Relaxed structures from a DFT study of one Kr atom in hydrogenated amorphous silicon nitride (SiN:H) with 20% H (modelled as Si44N62H26)

They can include metastable forms, forms that only their symmetry keeps from distorting, and reference structures, such as a clean host or a free molecule. Many lattices were held, and may come from another functional. Learned potentials proposed many of the starting structures, and made any amorphous part.

A cell of the film with one added Kr (26 H, 1 Kr, 62 N and 44 Si atoms), relaxed in r2SCAN+rVV10:
133
Lattice="11.4759 -0.229 0.0506 -0.2291 11.1888 0.0693 0.0506 0.0698 11.2441" pbc="T T T"
N 0.955 3.865 0.141
Si 1.249 8.35 0.086
Kr 1.196 0.266 0.239
N 10.201 1.767 0.342
Si 6.807 8.43 0.341
N 8.26 9.395 0.33
H 3.191 2.01 0.508
N 1.146 6.699 0.519
N 5.534 9.606 0.556
N 2.785 8.919 0.713
H 0.094 9.015 0.711
H 8.839 3.852 0.826
N 9.79 4.23 0.861
H 6.116 6.553 1.444
N 2.881 2.154 1.467
Si 1.537 3.249 1.623
N 6.6 7.411 1.683
H 5.115 1.143 1.857
Si 10.303 1.286 1.963
Si 8.77 9.716 2.022
Si 1.216 6.272 2.173
N 4.69 0.338 2.324
Si 5.478 10.097 2.265
N 10.217 10.687 2.344
Si 9.864 4.914 2.406
N 0.241 2.339 2.482
N 1.917 4.71 2.467
Si 2.819 8.987 2.457
Si 3.006 0.812 2.586
H 9.099 1.667 2.733
N 8.249 5.568 2.732
N 11.05 6.163 2.72
N 9.033 8.199 2.764
H 4.844 6.277 2.916
Si 7.699 7.161 2.929
N 7.168 10.181 2.859
N 1.861 10.439 2.864
H 2.781 4.71 3.005
N 2.192 7.445 2.982
N 4.478 8.936 3.092
Si 0.134 10.439 3.425
Si 10.285 7.413 3.641
Si 5.128 7.434 3.797
N 2.431 1.799 3.895
N 9.735 4.024 3.974
Si 0.752 2.005 4.06
N 11.182 8.711 4.296
H 4.621 0.649 4.354
H 7.087 1.638 4.429
Si 8.515 5.172 4.359
N 6.763 7.34 4.422
N 0.317 0.426 4.634
Si 2.542 7.203 4.626
Si 7.37 10.576 4.584
N 9.144 -0.048 4.919
N 6.748 0.794 4.884
N 9.477 6.548 4.906
H 9.707 10.516 4.971
H 5.351 4.745 5.167
H 7.398 4.813 5.205
N 4.161 7.05 5.152
N 4.293 0.704 5.32
N 0.416 3.228 5.263
N 1.752 5.839 5.305
N 2.056 8.668 5.363
Si 2.987 1.685 5.483
Si 10.232 3.563 5.535
Si 1.728 4.199 5.816
Si 0.429 8.754 5.812
N 3.219 3.344 5.89
N 8.817 2.668 6.05
H 2.717 9.033 6.04
N 6.991 9.523 5.962
Si 7.087 7.814 6.125
Si 5.678 1.065 6.204
Si 9.097 0.997 6.269
Si 4.778 3.967 6.281
Si 0.476 0.345 6.375
Si 9.89 6.392 6.544
N 1.943 1.148 6.72
N 5.929 2.731 6.661
Si 4.326 6.776 6.831
N -0.045 7.363 6.769
N 10.283 4.711 6.909
Si 1.384 6.451 6.878
N 0.228 9.909 6.986
N 10.596 0.912 7.061
Si 7.562 3.28 7.118
N 8.424 7.125 7.08
H 7.412 4.742 7.164
N 5.778 7.533 7.346
N 7.907 0.616 7.434
H 1.944 1.765 7.526
N 1.393 4.75 7.53
N 4.308 5.141 7.475
N 2.786 7.286 7.495
Si 6.79 10.352 7.489
N 5.248 11.124 7.613
H 8.185 7.099 8.071
Si 11.187 4.203 8.356
Si 2.962 4.759 8.514
H 4.373 1.926 8.738
Si 0.173 9.646 8.717
Si 10.716 1.025 8.763
N 7.973 2.888 8.753
N 7.168 9.425 8.9
N 0.521 0.153 8.977
Si 5.954 8.116 8.973
H 1.435 0.558 9.106
Si 5.061 0.666 9.063
Si 7.914 1.225 9.071
H 3.075 3.406 9.074
N 10.948 2.683 9.174
Si 2.795 7.6 9.159
N 10.109 8.92 9.394
H 7.756 3.573 9.469
N 9.307 0.307 9.569
H 10.076 7.926 9.637
N 4.309 8.333 9.607
N 1.401 8.622 9.577
N 2.587 5.918 9.723
H 2.847 10.92 9.713
N 11.186 5.126 9.751
Si 8.708 9.808 9.884
N 6.514 0.901 9.984
N 3.764 10.99 10.151
N 6.773 7.345 10.273
Si 1.136 5.508 10.629
H 6.412 6.451 10.599
H 6.57 0.224 10.751
Si 10.844 3.359 10.902
Si 4.115 9.495 10.922
H 9.925 1.101 10.961

A cell of the film with one added Kr (26 H, 1 Kr, 62 N and 44 Si atoms), relaxed in r2SCAN+rVV10:
133
Lattice="11.4759 -0.229 0.0506 -0.2291 11.1888 0.0693 0.0506 0.0698 11.2441" pbc="T T T"
N 0.959 3.965 0.121
Si 1.261 8.435 0.08
N 10.683 1.479 0.296
H 2.94 1.767 0.297
Si 6.774 8.509 0.346
N 8.24 9.482 0.339
N 1.149 6.782 0.518
H 0.142 9.234 0.626
N 5.517 9.69 0.559
N 2.794 8.997 0.703
H 8.861 3.661 0.873
N 9.839 3.957 0.936
N 2.615 1.927 1.248
H 6.099 6.637 1.45
Si 1.527 3.237 1.57
H 5.036 1.149 1.732
N 6.619 7.475 1.694
Si 10.435 1.187 1.939
Si 8.78 9.724 2.039
Si 1.253 6.275 2.149
N 4.654 0.376 2.285
Si 5.481 10.154 2.274
H 9.087 1.593 2.411
N 1.987 4.699 2.391
Si 9.903 4.843 2.425
Si 2.831 9.002 2.444
N 10.273 10.642 2.384
Si 2.939 0.773 2.498
N 0.225 2.391 2.519
N 8.288 5.56 2.716
N 11.079 6.123 2.721
N 9.067 8.202 2.771
N 1.818 10.435 2.799
H 4.862 6.318 2.913
Si 7.726 7.164 2.923
N 7.194 10.216 2.884
N 2.205 7.461 2.978
H 2.746 4.67 3.068
N 4.486 8.978 3.092
Si 0.152 10.429 3.459
Si 10.321 7.407 3.656
N 2.469 1.831 3.808
Si 5.143 7.473 3.797
N 9.744 3.997 3.987
Si 0.793 2.039 4.061
H 4.72 0.788 4.259
Si 8.538 5.169 4.353
N 6.784 7.361 4.423
N 11.189 8.724 4.362
H 7.328 1.71 4.548
Si 2.538 7.248 4.636
Si 7.432 10.633 4.605
N 0.379 0.456 4.654
N 6.843 0.877 4.875
N 9.501 6.538 4.905
N 9.224 -0.027 4.985
H 9.739 10.477 5.05
N 4.164 7.091 5.147
N 4.386 0.786 5.226
H 7.411 4.793 5.176
H 5.447 4.858 5.187
N 0.48 3.263 5.261
N 1.743 5.888 5.32
Si 3.071 1.753 5.394
N 2.079 8.739 5.351
Si 10.3 3.589 5.549
N 3.307 3.419 5.774
Si 1.796 4.238 5.819
Si 0.475 8.825 5.889
H 2.766 9.092 6.009
N 7.02 9.572 5.964
N 8.931 2.666 6.114
Si 7.094 7.857 6.124
Si 5.735 1.141 6.16
Si 4.843 4.043 6.254
Si 0.597 0.406 6.379
Si 9.221 1 6.363
Si 9.918 6.424 6.547
N 5.997 2.803 6.627
N 2.053 1.216 6.655
Si 4.33 6.824 6.827
N -0.036 7.427 6.79
N 10.354 4.752 6.9
Si 1.374 6.464 6.918
Si 7.632 3.321 7.114
H 7.517 4.784 7.131
N 8.43 7.145 7.074
N 0.386 10.007 7.081
N 10.726 0.902 7.187
N 5.774 7.607 7.341
N 5.511 0.029 7.518
N 7.975 0.647 7.467
N 1.476 4.739 7.526
N 4.347 5.187 7.464
N 2.783 7.321 7.494
Si 6.815 10.416 7.487
H 2.261 1.531 7.598
H 8.152 7.07 8.053
Si 11.25 4.288 8.373
Si 3.026 4.823 8.543
H 4.375 2.012 8.672
N 7.974 2.955 8.767
Si 0.231 9.774 8.807
Si 10.795 1.081 8.891
N 7.17 9.491 8.906
Si 5.046 0.754 9.037
Si 5.916 8.224 8.96
Si 7.918 1.295 9.088
H 3.158 3.485 9.132
H 9.951 8.073 9.144
N 10.922 2.793 9.243
Si 2.805 7.682 9.151
N 0.614 0.234 9.314
N 10.09 9.073 9.278
H 7.673 3.633 9.459
N 11.373 5.423 9.546
N 4.277 8.505 9.549
N 9.298 0.418 9.647
N 1.414 8.684 9.589
N 2.692 5.995 9.757
H 2.764 11.188 9.824
Si 8.703 9.9 9.889
N 6.496 0.975 9.969
N 3.725 11.143 10.172
H 0.799 0.34 10.315
N 6.624 7.437 10.293
Si 1.165 5.616 10.58
H 6.194 6.573 10.616
H 6.538 0.313 10.749
Si 4.091 9.622 10.903
H 10.048 1.009 10.987
Si 10.94 3.177 10.999
Kr 9.357 6.696 11.111

A cell of the film with one added Kr (26 H, 1 Kr, 62 N and 44 Si atoms), relaxed in r2SCAN+rVV10:
133
Lattice="11.0636 -0.2972 -0.3035 -0.2843 11.68 0.162 -0.305 0.1654 11.3436" pbc="T T T"
N 9.34 0.93 0.161
Si 2.92 8.095 0.377
N 4.6 8.726 0.385
N 6.307 4.747 0.587
N 1.025 0.401 0.707
N 1.393 5.239 0.726
N 6.462 0.118 0.807
Si 4.86 1.001 0.914
N 10.384 3.434 0.983
Si 0.957 3.625 0.99
Si 1.73 10.702 1.012
Si 6.76 3.103 1.124
H 9.925 4.328 1.107
H 5.56 5.144 1.164
Si 10.512 8.125 1.223
H 9.159 8.663 1.418
Si 9.583 2.04 1.468
N 3.33 11.518 1.472
H 7.072 9.111 1.667
H 8.983 10.576 1.828
N 2.354 7.456 1.98
N 0.558 9.682 1.996
N 5.496 2.283 2.051
N 1.939 2.716 2.118
N 8.167 2.751 2.126
N 10.64 6.642 2.089
Si 4.938 8.764 2.115
Si 1.151 6.185 2.156
Si 1.193 1.161 2.297
N 6.455 9.42 2.435
H 7.732 5.384 2.492
Si 6.795 11.115 2.471
N 8.458 11.125 2.508
N 10.692 1.228 2.578
H 4.969 7.355 2.59
H 3.759 4.288 3.207
N 3.71 9.5 3.19
Si 3.27 11.201 3.155
N 8.389 5.219 3.26
H 7.837 8.2 3.253
Si 2.409 3.717 3.437
Si 9.508 6.499 3.436
Si 9.822 0.1 3.487
N 1.274 5.052 3.51
N 1.592 11.556 3.488
Si 2.649 8.172 3.578
Si 0.602 10.14 3.64
Si 5.829 1.743 3.696
Si 8.47 3.552 3.704
N 6.747 0.255 3.781
N 4.276 0.758 3.844
N 8.692 7.957 3.763
N 10.292 10.345 4.15
H 3.28 7.153 4.439
N 1.244 8.759 4.445
N 7.208 2.802 4.589
N 10.026 3.462 4.585
N 10.547 6.23 4.769
Si 9.139 9.221 4.812
N 9.219 0.784 4.944
N 2.368 2.752 4.872
Si 0.221 5.008 4.931
Si 3.568 1.533 5.133
Si 7.68 -0.01 5.234
H 6.903 9.415 5.243
H 4.853 3.484 5.286
N 5.019 2.478 5.378
N 7.732 9.986 5.418
Si 9.976 2.146 5.745
Si 0.306 7.913 5.667
N 10.127 8.596 6.061
Si 6.613 2.356 6.165
Kr 6.386 6.473 6.162
N 1.256 4.841 6.314
Si 1.833 3.249 6.446
N 3.287 0.628 6.55
H -0.092 11.541 6.466
N 6.856 0.63 6.65
H 2.558 11.393 6.697
H 9.021 2.449 6.844
H 1.82 9.988 6.849
N 0.466 2.285 6.871
N 1.374 7.507 6.897
H 6.8 3.304 7.266
N 3.263 3.18 7.471
Si 10.155 9.565 7.485
N -0.247 11.425 7.468
Si 1.558 5.975 7.567
H 7.861 9.177 7.642
Si 1.697 8.896 7.826
Si 3.523 1.504 7.986
N 3.262 5.981 8.042
Si 0.548 1.141 8.181
N 8.606 9.523 8.24
H 4.728 9.734 8.239
Si 6.317 0.061 8.328
N 5.158 1.385 8.645
Si 3.689 4.428 8.59
N 3.17 8.717 8.643
H 9.51 1.061 8.747
N 0.311 9.179 8.795
N 5.426 10.098 8.891
N 2.122 1.33 9.023
N 10.464 1.106 9.118
N 0.674 5.752 9.055
H -0.225 6.228 9.09
Si 3.648 7.17 9.23
N 5.271 4.25 9.252
H 3.145 9.429 9.387
N 7.596 0.03 9.53
N 5.289 7.15 9.793
Si 8.221 10.157 9.777
Si 5.332 2.617 9.905
N 2.67 4.21 9.939
H 7.447 5.658 9.882
H 0.141 2.954 10.218
Si 6.017 5.537 10.232
Si 2.377 2.538 10.318
Si 5.533 8.881 10.322
Si 0.036 9.417 10.429
Si 1.699 5.542 10.465
N 9.834 10.356 10.454
N 2.634 6.969 10.612
Si 10.407 0.361 10.702
H 10.573 6.838 10.743
N 7.181 9.134 10.752
N 3.973 2.125 10.932
N 6.723 2.506 10.883
N 10.369 7.813 10.922
Si 7.392 0.903 11.024
N 0.834 2.869 10.967
H 7.679 8.314 11.103
N 1.647 9.676 11.139

A cell of the film with one added Kr (26 H, 1 Kr, 62 N and 44 Si atoms), relaxed in r2SCAN+rVV10:
133
Lattice="11.0636 -0.2972 -0.3035 -0.2843 11.68 0.162 -0.305 0.1654 11.3436" pbc="T T T"
N 9.343 0.94 0.152
Si 2.924 8.097 0.383
N 4.596 8.744 0.394
N 6.25 4.739 0.631
N 1.024 0.398 0.704
N 1.397 5.239 0.721
N 6.459 0.11 0.801
Si 4.857 0.998 0.91
N 10.401 3.435 1.017
Si 0.966 3.624 0.987
H 9.919 4.324 1.042
Si 1.728 10.698 1.008
Si 6.749 3.1 1.14
H 5.469 5.076 1.201
Si 10.508 8.115 1.222
H 9.154 8.65 1.42
Si 9.586 2.04 1.468
N 3.327 11.516 1.469
H 7.074 9.097 1.676
H 8.976 10.559 1.809
N 2.353 7.454 1.982
N 0.555 9.675 1.988
N 5.49 2.269 2.058
N 1.942 2.712 2.117
N 8.168 2.751 2.124
N 10.637 6.634 2.091
Si 4.937 8.763 2.118
Si 1.151 6.18 2.157
Si 1.194 1.158 2.293
N 6.457 9.411 2.44
H 7.695 5.39 2.541
Si 6.794 11.107 2.464
N 8.457 11.117 2.486
N 10.692 1.22 2.572
H 4.964 7.352 2.585
H 3.763 4.282 3.204
N 3.709 9.497 3.192
Si 3.267 11.195 3.152
N 8.378 5.214 3.284
H 7.829 8.185 3.26
Si 2.412 3.714 3.436
Si 9.505 6.489 3.442
Si 9.821 0.084 3.469
N 1.282 5.051 3.513
N 1.588 11.55 3.482
Si 2.65 8.169 3.578
Si 0.6 10.133 3.63
Si 5.827 1.728 3.697
Si 8.475 3.545 3.706
N 6.749 0.243 3.776
N 4.275 0.743 3.848
N 8.683 7.943 3.772
N 10.287 10.329 4.135
H 3.281 7.151 4.44
N 1.244 8.757 4.439
N 7.215 2.787 4.583
N 10.035 3.455 4.585
N 10.554 6.226 4.769
Si 9.138 9.212 4.809
N 9.224 0.766 4.925
N 2.37 2.75 4.873
Si 0.229 5.005 4.935
Si 3.571 1.53 5.13
Si 7.683 -0.018 5.228
H 6.902 9.409 5.235
H 4.868 3.48 5.258
N 5.024 2.473 5.359
N 7.731 9.977 5.417
Si 9.986 2.123 5.727
Si 0.31 7.913 5.662
N 10.13 8.594 6.058
Si 6.616 2.351 6.156
N 1.269 4.845 6.317
Si 1.844 3.252 6.449
H -0.075 11.532 6.454
N 3.3 0.634 6.554
N 6.857 0.627 6.646
H 2.588 11.391 6.707
H 9.006 2.377 6.804
H 1.816 10.002 6.849
N 0.473 2.287 6.873
N 1.39 7.519 6.884
H 6.776 3.31 7.248
N 3.283 3.19 7.466
Si 10.154 9.568 7.48
N -0.24 11.424 7.455
Si 1.593 5.992 7.555
H 7.858 9.201 7.633
Si 1.694 8.906 7.821
Si 3.54 1.516 7.985
N 3.298 5.998 8.027
Si 0.564 1.133 8.174
N 8.605 9.533 8.237
Si 6.321 0.072 8.33
H 4.704 9.762 8.257
N 5.173 1.406 8.648
Si 3.712 4.444 8.584
H 9.532 1.029 8.741
N 3.157 8.732 8.653
N 0.305 9.178 8.792
Kr 9.023 4.044 8.908
N 5.413 10.119 8.901
N 2.136 1.336 9.016
N 0.721 5.824 9.05
N 10.485 1.072 9.117
H -0.111 6.409 9.085
Si 3.648 7.186 9.229
N 5.286 4.277 9.277
H 3.111 9.431 9.408
N 7.601 0.037 9.529
N 5.278 7.179 9.802
Si 8.218 10.159 9.777
Si 5.338 2.634 9.916
N 2.669 4.218 9.917
H 7.408 5.787 10.037
H 0.137 2.912 10.222
Si 2.382 2.547 10.307
Si 5.982 5.575 10.293
Si 5.523 8.903 10.329
Si 0.032 9.408 10.429
Si 1.715 5.555 10.464
N 9.827 10.342 10.465
N 2.658 6.97 10.626
Si 10.406 0.345 10.705
H 10.561 6.822 10.746
N 7.175 9.144 10.753
N 3.974 2.136 10.934
N 6.718 2.509 10.901
N 10.37 7.801 10.921
Si 7.392 0.906 11.027
N 0.844 2.874 10.961
H 7.666 8.315 11.092
N 1.644 9.672 11.135

A cell of the film with one added Kr (26 H, 1 Kr, 62 N and 44 Si atoms), relaxed in r2SCAN+rVV10:
133
Lattice="11.0636 -0.2972 -0.3035 -0.2843 11.68 0.162 -0.305 0.1654 11.3436" pbc="T T T"
N 9.336 0.92 0.14
Si 2.909 8.107 0.343
N 4.593 8.731 0.352
N 6.307 4.748 0.551
N 1.016 0.422 0.672
N 1.415 5.24 0.715
N 6.466 0.118 0.777
Si 4.87 1.003 0.88
N 10.389 3.427 0.927
Si 0.969 3.629 0.958
H 9.932 4.323 1.048
Si 1.726 10.72 0.98
Si 6.766 3.108 1.09
H 5.549 5.136 1.12
Si 10.516 8.116 1.18
Si 9.584 2.044 1.436
H 9.158 8.647 1.37
N 3.328 11.535 1.44
H 7.069 9.114 1.634
H 8.982 10.559 1.817
N 5.502 2.287 2.018
N 2.352 7.47 1.95
N 0.546 9.693 1.956
N 1.937 2.723 2.1
N 8.174 2.762 2.095
Si 1.154 6.192 2.132
N 10.64 6.642 2.061
Si 4.933 8.771 2.081
Si 1.19 1.172 2.27
N 6.453 9.422 2.402
Si 6.796 11.116 2.443
H 7.726 5.395 2.474
N 8.459 11.122 2.486
N 10.688 1.238 2.551
H 4.961 7.363 2.559
Si 3.268 11.214 3.123
H 3.758 4.293 3.187
N 8.386 5.229 3.239
H 7.84 8.213 3.222
N 3.71 9.514 3.158
Si 2.405 3.727 3.417
Si 9.508 6.508 3.408
N 1.588 11.562 3.449
Si 9.822 0.107 3.46
N 1.273 5.063 3.49
Si 2.65 8.185 3.546
Si 0.598 10.145 3.603
N 6.744 0.26 3.75
Si 5.828 1.75 3.665
Si 8.469 3.56 3.676
N 8.695 7.969 3.732
N 4.271 0.772 3.817
N 10.297 10.356 4.123
H 3.282 7.167 4.408
N 1.242 8.768 4.41
N 7.205 2.807 4.556
N 10.024 3.47 4.561
N 10.547 6.242 4.742
Si 9.144 9.232 4.782
N 9.219 0.792 4.917
N 2.363 2.767 4.856
Si 0.218 5.02 4.907
Si 3.567 1.548 5.108
Si 7.679 -0.005 5.202
H 6.907 9.419 5.216
H 4.853 3.497 5.259
N 5.017 2.491 5.354
N 7.734 9.993 5.387
Si 0.311 7.923 5.639
Si 9.975 2.153 5.72
N 10.133 8.609 6.03
Si 6.612 2.363 6.135
Kr 6.412 6.494 6.175
N 1.237 4.853 6.299
Si 1.831 3.266 6.431
N 3.286 0.644 6.525
H -0.109 11.57 6.45
N 6.856 0.636 6.616
H 2.552 11.411 6.675
H 9.019 2.455 6.819
H 1.825 10.002 6.809
N 0.462 2.3 6.859
N 1.387 7.519 6.864
H 6.811 3.312 7.232
N 3.258 3.202 7.458
Si 1.551 5.989 7.547
Si 10.158 9.574 7.456
N -0.259 11.446 7.452
H 7.866 9.164 7.608
Si 1.704 8.911 7.79
Si 3.529 1.52 7.96
N 3.254 5.995 8.025
Si 0.555 1.153 8.166
N 8.606 9.522 8.206
H 4.732 9.741 8.206
Si 6.321 0.067 8.293
N 5.17 1.399 8.603
Si 3.711 4.447 8.574
N 3.176 8.736 8.612
H 9.52 1.128 8.749
N 0.323 9.204 8.759
N 5.43 10.106 8.858
N 2.132 1.347 9.001
H -0.276 5.435 9.007
N 0.692 5.741 9.039
N 10.476 1.123 9.118
N 5.312 4.258 9.198
Si 3.642 7.186 9.204
H 3.147 9.448 9.354
N 7.6 0.034 9.496
Si 8.215 10.155 9.739
N 5.284 7.157 9.766
Si 5.357 2.627 9.865
H 7.457 5.691 9.864
N 2.767 4.234 9.973
H 0.118 2.761 10.24
Si 6.026 5.548 10.199
Si 2.415 2.562 10.294
Si 5.529 8.887 10.291
Si 0.044 9.418 10.392
N 9.828 10.349 10.417
Si 1.72 5.526 10.452
H 10.554 6.845 10.625
N 2.609 6.988 10.568
Si 10.387 0.333 10.686
N 7.177 9.138 10.72
N 4.006 2.118 10.893
N 6.743 2.511 10.851
N 0.882 2.93 10.911
N 10.398 7.81 10.886
Si 7.392 0.901 10.995
H 7.674 8.322 11.08
N 1.648 9.696 11.108

A cell of the film with one added Kr (26 H, 1 Kr, 62 N and 44 Si atoms), relaxed in r2SCAN+rVV10:
133
Lattice="11.0636 -0.2972 -0.3035 -0.2843 11.68 0.162 -0.305 0.1654 11.3436" pbc="T T T"
N 9.335 0.947 0.158
Si 2.922 8.088 0.375
N 4.604 8.725 0.37
N 6.016 4.556 0.478
N 1.022 0.398 0.715
N 1.379 5.241 0.727
N 6.465 0.109 0.789
H 9.893 4.267 0.807
Si 4.856 0.979 0.904
Si 0.967 3.621 1.001
Si 1.742 10.702 1.008
Si 6.703 3.071 1.113
N 10.411 3.442 1.078
H 5.282 4.958 1.062
Kr 7.612 6.716 1.168
Si 10.548 8.143 1.279
Si 9.569 2.047 1.482
H 9.254 8.786 1.505
N 3.326 11.508 1.476
H 7.063 9.151 1.642
H 8.984 10.613 1.808
N 2.351 7.448 1.981
N 0.623 9.682 2.019
N 5.478 2.234 2.06
N 1.944 2.713 2.123
N 8.149 2.799 2.112
N 10.633 6.64 2.14
Si 4.939 8.776 2.102
Si 1.144 6.177 2.172
Si 1.191 1.162 2.304
N 6.457 9.433 2.426
Si 6.795 11.123 2.462
N 8.458 11.145 2.499
N 10.688 1.229 2.578
H 4.958 7.369 2.584
H 3.774 4.267 3.217
N 3.715 9.501 3.187
Si 3.268 11.198 3.162
H 7.868 8.236 3.274
Si 2.416 3.71 3.445
Si 9.823 0.098 3.487
N 1.297 5.053 3.523
Si 9.506 6.492 3.513
N 1.596 11.579 3.513
N 8.332 5.235 3.563
H 7.379 5.589 3.551
Si 2.658 8.173 3.575
Si 5.818 1.717 3.704
Si 8.46 3.536 3.731
Si 0.626 10.154 3.66
N 6.747 0.241 3.779
N 8.681 7.949 3.827
N 4.28 0.738 3.865
N 10.293 10.34 4.14
H 3.29 7.152 4.434
N 1.271 8.775 4.463
N 7.191 2.775 4.588
N 10.058 3.435 4.56
N 10.598 6.234 4.798
Si 9.157 9.227 4.837
N 9.219 0.778 4.945
N 2.36 2.74 4.872
Si 0.238 5 4.939
Si 3.557 1.519 5.141
Si 7.679 -0.013 5.231
H 6.919 9.413 5.228
H 4.829 3.474 5.299
N 5.003 2.47 5.389
N 7.74 9.986 5.424
Si 9.982 2.141 5.737
Si 0.341 7.923 5.68
N 10.158 8.606 6.07
Si 6.598 2.347 6.168
N 1.261 4.83 6.324
Si 1.823 3.236 6.444
H -0.062 11.545 6.486
N 3.268 0.612 6.553
N 6.845 0.626 6.638
H 2.553 11.37 6.698
H 9.02 2.457 6.828
N 0.459 2.278 6.874
N 1.391 7.508 6.917
H 1.809 9.986 6.882
H 6.805 3.3 7.259
N 3.239 3.159 7.466
Si 10.173 9.568 7.492
N -0.225 11.424 7.485
Si 1.558 5.969 7.571
H 7.87 9.224 7.603
Si 1.695 8.891 7.854
Si 3.508 1.489 7.987
N 3.261 5.973 8.035
Si 0.545 1.147 8.192
N 8.613 9.555 8.21
H 4.686 9.773 8.226
Si 6.306 0.069 8.308
N 5.143 1.375 8.632
Si 3.675 4.41 8.565
N 3.168 8.717 8.666
H 9.505 1.128 8.764
N 0.299 9.157 8.817
N 5.409 10.111 8.864
N 2.113 1.326 9.032
N 10.463 1.133 9.127
N 0.674 5.746 9.06
H -0.212 6.247 9.097
N 5.266 4.208 9.163
Si 3.645 7.16 9.225
H 3.134 9.415 9.422
N 7.6 0.075 9.489
Si 8.225 10.218 9.726
N 5.29 7.133 9.769
Si 5.323 2.606 9.892
N 2.685 4.21 9.941
H 7.387 5.551 9.951
H 0.133 2.903 10.231
Si 5.935 5.472 10.199
Si 2.381 2.538 10.321
Si 5.537 8.89 10.282
Si 0.022 9.422 10.447
N 9.831 10.378 10.437
Si 1.7 5.534 10.468
N 2.638 6.958 10.615
Si 10.407 0.372 10.709
N 7.182 9.209 10.678
H 10.571 6.86 10.79
N 3.97 2.102 10.924
N 6.718 2.495 10.867
Si 7.392 0.907 11.005
N 0.845 2.882 10.969
N 10.35 7.833 10.969
H 7.73 8.406 10.969
N 1.644 9.673 11.136
